Relaxed structures from a DFT study of one Cr atom on free-standing monolayer 1T-SnS2 with two S vacancies, one in each face and as close as they can be

They can include metastable forms and reference structures, such as a clean host or a free molecule. Learned potentials proposed many of the starting structures, and made any amorphous part.

A slab (CrS30Sn16, net moment 2 μB), relaxed in r2SCAN+rVV10:
47
Lattice="14.6204 0 0 -7.3102 12.6617 0 0 0 17" pbc="T T F"
S 1.055 2.694 6.604
Cr 4.301 10.883 6.59
S 4.816 2.756 6.687
S 11.751 2.708 6.816
S -0.922 5.833 6.819
S 2.795 5.811 6.83
S 2.554 12.348 6.768
S 4.705 8.662 6.871
S 0.963 8.977 6.864
S -4.593 12.114 6.931
S -0.917 12.139 6.876
S 8.299 2.713 6.967
S 6.527 5.898 7.025
S 10.043 5.909 7.006
S -2.78 8.98 6.956
S 8.17 9.252 7.349
Sn 2.969 1.69 7.875
Sn 13.68 1.451 7.968
Sn 0.938 4.7 8.179
Sn 6.472 1.6 8.337
Sn -2.7 4.751 8.338
Sn 4.634 4.775 8.318
Sn -0.888 7.914 8.333
Sn 0.924 11.093 8.322
Sn 2.756 7.878 8.35
Sn -2.725 11.111 8.371
Sn 10.09 1.618 8.458
Sn 8.271 4.77 8.479
Sn -4.534 7.955 8.546
Sn 6.443 7.923 8.644
Sn -6.321 11.212 9.076
Sn 4.652 11.113 9.175
S -0.809 3.508 9.586
S 2.738 3.528 9.607
S 4.518 0.624 9.699
S 0.929 6.772 9.742
S 8.213 0.527 9.83
S 6.383 3.677 9.846
S -0.862 10.032 9.79
S 10.127 3.725 9.892
S -2.632 6.809 9.858
S 4.518 6.758 9.888
S 2.602 9.939 9.934
S 8.29 6.837 10.025
S 11.761 0.671 10.131
S -4.303 9.977 10.085
S 6.283 9.769 10.41

A slab (S30Sn16), relaxed in r2SCAN+rVV10:
46
Lattice="14.6204 0 0 -7.3102 12.6617 0 0 0 17" pbc="T T F"
S 4.756 2.785 6.249
S 8.301 2.691 6.42
S 2.734 5.816 6.441
S 6.447 5.905 6.421
S 10.092 5.867 6.428
S -0.935 12.182 6.44
S 12.006 2.508 6.52
S 0.906 2.575 6.456
S -0.926 5.801 6.463
S -2.782 9.016 6.46
S 0.898 8.998 6.483
S 4.543 8.977 6.535
S 8.139 9.206 6.522
S -4.653 12.217 6.45
S 2.705 12.166 6.534
Sn 2.987 1.76 7.55
Sn 10.058 1.505 7.912
Sn 6.484 1.634 7.855
Sn -2.725 4.752 7.918
Sn 0.939 4.769 7.896
Sn 8.248 4.803 7.85
Sn 4.623 4.855 7.852
Sn -4.594 7.99 7.916
Sn -0.904 7.958 7.935
Sn 2.791 7.999 7.926
Sn 6.297 8.019 7.916
Sn -2.744 11.149 7.891
Sn 0.981 11.137 7.925
Sn 13.701 1.491 8.063
Sn 8.104 11.186 8.064
S 4.505 0.656 9.262
S 2.786 3.628 9.262
S 6.408 3.739 9.31
S 10.068 3.712 9.322
S 8.216 6.922 9.323
S 8.182 0.592 9.427
S -0.824 3.644 9.394
S 0.921 6.845 9.356
S 4.567 6.844 9.427
S -2.748 6.896 9.373
S -0.955 10.096 9.354
S -4.601 10.187 9.391
S 2.453 9.895 9.625
S 11.846 0.751 9.655
S 6.539 9.935 9.661
Sn 4.456 11.049 10.751
